Relaxed surfaces of NaHg2GaSe4 (I-4)

Miller indices refer to the conventional cell with roughly a = 6.1 Å, c = 12.3 Å. A slab's termination, or an adsorbate's site, needn't be the most stable one. Unless it was free, the lattice is the bulk crystal's, which may come from another functional.

A (101) slab (6 Ga, 12 Hg, 6 Na and 24 Se atoms), relaxed in r2SCAN with the first 22 atoms held:
48
Lattice="6.0127 0 0 0 13.8588 0 0 0 31.072" pbc="T T F"
Se 4.666 2.175 12.018
Se 1.66 9.105 12.018
Hg 3.006 0.204 12.827
Hg 0 7.133 12.827
Se 1.585 5.129 13.705
Se 4.591 12.059 13.705
Hg 0 3.016 14.182
Hg 3.006 9.946 14.182
Se 1.346 0.8 14.873
Se 4.353 7.73 14.873
Ga 3.006 5.829 15.536
Ga 0 12.758 15.536
Se 4.428 3.961 16.131
Se 1.422 10.89 16.131
Na 3.006 1.712 16.89
Na 0 8.642 16.89
Se 1.66 6.496 17.435
Se 4.666 13.426 17.435
Hg 0 4.525 18.245
Hg 3.006 11.454 18.245
Se 1.585 2.521 19.122
Se 4.591 9.45 19.122
Se 1.979 7.782 8
Se 4.724 0.453 8.23
Hg 2.886 2.052 8.52
Se 0.975 3.436 9.183
Hg 0.059 6.913 9.177
Se 4.47 10.194 9.174
Hg 3.11 12.254 9.491
Ga 5.929 1.462 10.103
Ga 2.965 8.521 10.056
Se 4.271 6.528 10.811
Se 1.295 13.434 10.829
Na 2.741 4.174 11.359
Na 5.847 11.08 11.451
Hg 0.057 0.199 19.677
Hg 2.83 7.473 19.765
Se 4.41 5.181 20.292
Se 1.523 12.038 20.326
Ga 3.066 3.269 20.856
Ga 5.894 10.225 21.027
Se 4.21 1.154 21.463
Se 1.408 8.423 21.68
Hg 0.097 2.433 22.371
Na 0.177 6.06 22.35
Se 2.001 3.86 22.972
Na 2.383 10.933 22.987
Se 5.24 11.103 23.052

A (100) slab (4 Ga, 8 Hg, 4 Na and 16 Se atoms), relaxed in r2SCAN with the first 12 atoms held:
32
Lattice="6.0127 0 0 0 12.4865 0 0 0 26.6823" pbc="T T F"
Hg 3.006 0 11.838
Ga 0 3.122 11.838
Na 3.006 6.243 11.838
Hg 0 9.365 11.838
Se 1.422 1.697 13.184
Se 4.666 4.547 13.26
Se 4.353 10.79 13.423
Se 1.585 7.94 13.498
Na 0 0 14.844
Hg 3.006 3.122 14.844
Hg 0 6.243 14.844
Ga 3.006 9.365 14.844
Se 1.995 8.568 7.104
Na 0.936 11.473 7.241
Se 4.083 11.642 7.635
Hg 0.101 8.049 8.514
Ga 3.117 9.928 8.815
Hg 2.987 3.09 10.135
Se 4.264 8.149 10.158
Se 1.084 4.633 10.267
Se 1.44 11.004 10.276
Se 4.85 1.496 10.412
Se 4.169 7.739 16.27
Se 1.566 4.761 16.406
Se 1.922 10.876 16.415
Se 4.755 1.905 16.524
Hg 0.019 9.333 16.547
Ga 5.902 3.685 17.868
Hg 2.905 1.806 18.168
Se 4.936 5.398 19.048
Na 2.07 5.229 19.441
Se 1.011 2.325 19.579

A (101) slab (3 Ga, 6 Hg, 3 Na and 12 Se atoms), relaxed in r2SCAN with the first 10 atoms held:
24
Lattice="6.0127 0 0 -3.0063 6.9294 0 0 0 30.1946" pbc="T T F"
Hg 3.006 2.813 11.95
Se 4.591 0.808 12.827
Hg 0 5.625 13.304
Se 1.346 3.409 13.996
Ga 0 1.508 14.659
Se -1.585 6.57 15.253
Na 3.006 4.321 16.013
Se 4.666 2.175 16.558
Hg 3.006 0.204 17.367
Se 1.585 5.129 18.245
Se 4.41 3.627 7.619
Hg 3.676 1.344 8.328
Se 1.358 5.862 8.359
Ga -0.009 4.137 9.305
Se 1.405 2.243 9.929
Na 2.944 6.848 10.43
Se -1.38 4.816 11.259
Hg 0.336 2.748 18.428
Se 1.518 0.704 19.71
Ga 3.029 5.765 20.051
Se 4.272 3.664 20.418
Hg 0.111 4.82 21.549
Na 3.305 1.425 21.794
Se 2.049 6.152 22.284

A (102) slab (5 Ga, 10 Hg, 5 Na and 20 Se atoms), relaxed in r2SCAN with the first 8 atoms held:
40
Lattice="6.0127 0 0 0 17.3356 0 0 0 23.8418" pbc="T T F"
Se 1.66 6.786 11.741
Hg 0 0.326 11.894
Hg 0 4.66 11.894
Na 0 8.994 11.894
Se 1.422 11.367 11.875
Ga 0 13.328 11.894
Se 1.346 15.34 11.858
Se 1.585 2.482 12.101
Se 1.221 2.22 7.21
Se 1.643 10.875 7.214
Se 1.66 15.762 7.41
Na 0.169 13.301 7.451
Se 1.713 6.694 7.722
Ga 0.389 0.244 8.139
Hg 0.4 4.485 8.133
Hg 0.253 8.986 8.232
Na 2.9 2.37 9.538
Hg 2.687 11.315 9.505
Se 4.603 0.156 9.624
Ga 3.055 6.747 9.721
Hg 2.904 15.152 9.66
Se 4.368 4.718 9.79
Se 4.218 8.845 9.785
Se 4.652 13.173 9.844
Se 4.557 13.411 13.813
Se 4.356 0.536 13.99
Hg 3.127 11.18 14.005
Ga 2.971 2.552 14.114
Se 4.416 4.518 14.098
Hg 2.736 6.53 14.176
Se 4.512 8.931 14.256
Na 2.803 15.575 14.386
Ga 0.404 9.196 15.56
Hg 0.371 0.386 15.701
Hg 0.352 13.519 15.717
Se 1.863 2.49 16.202
Se 1.504 11.16 16.232
Na 0.114 4.721 16.331
Se 1.476 7.263 16.328
Se 1.278 15.582 16.809

A (103) slab (4 Ga, 8 Hg, 4 Na and 16 Se atoms), relaxed in r2SCAN with the first 12 atoms held:
32
Lattice="6.0127 0 0 -3.0063 10.9691 0 0 0 28.0588" pbc="T T F"
Se 1.346 1.285 11.6
Hg 0 3.553 12.093
Se 1.585 5.626 12.722
Hg 0 7.802 12.949
Se 1.66 9.916 13.218
Na 3.006 1.082 13.804
Se 4.428 3.412 14.254
Ga 3.006 5.33 14.66
Se -1.66 7.31 15.022
Hg 3.006 9.579 15.515
Se 1.585 0.682 16.144
Hg 0 2.858 16.371
Se 1.537 2.493 7.314
Se 1.181 6.264 7.898
Ga 0.366 4.126 8.451
Hg 2.816 1.408 9.235
Hg 0.31 8.261 9.219
Se 1.688 10.524 9.168
Se 4.568 3.769 9.897
Na 2.951 6.022 10.135
Se -1.691 8.332 10.928
Ga 2.965 10.354 11.215
Se 1.607 5.054 16.611
Na 0.07 7.29 17.216
Se 1.574 9.567 17.808
Ga 3.128 0.525 17.96
Hg 3.41 5.216 18.349
Se 4.41 2.52 18.489
Se -0.875 6.176 19.882
Na 5.432 0.347 20.029
Hg -1.007 8.643 19.954
Se 2.241 0.116 20.264
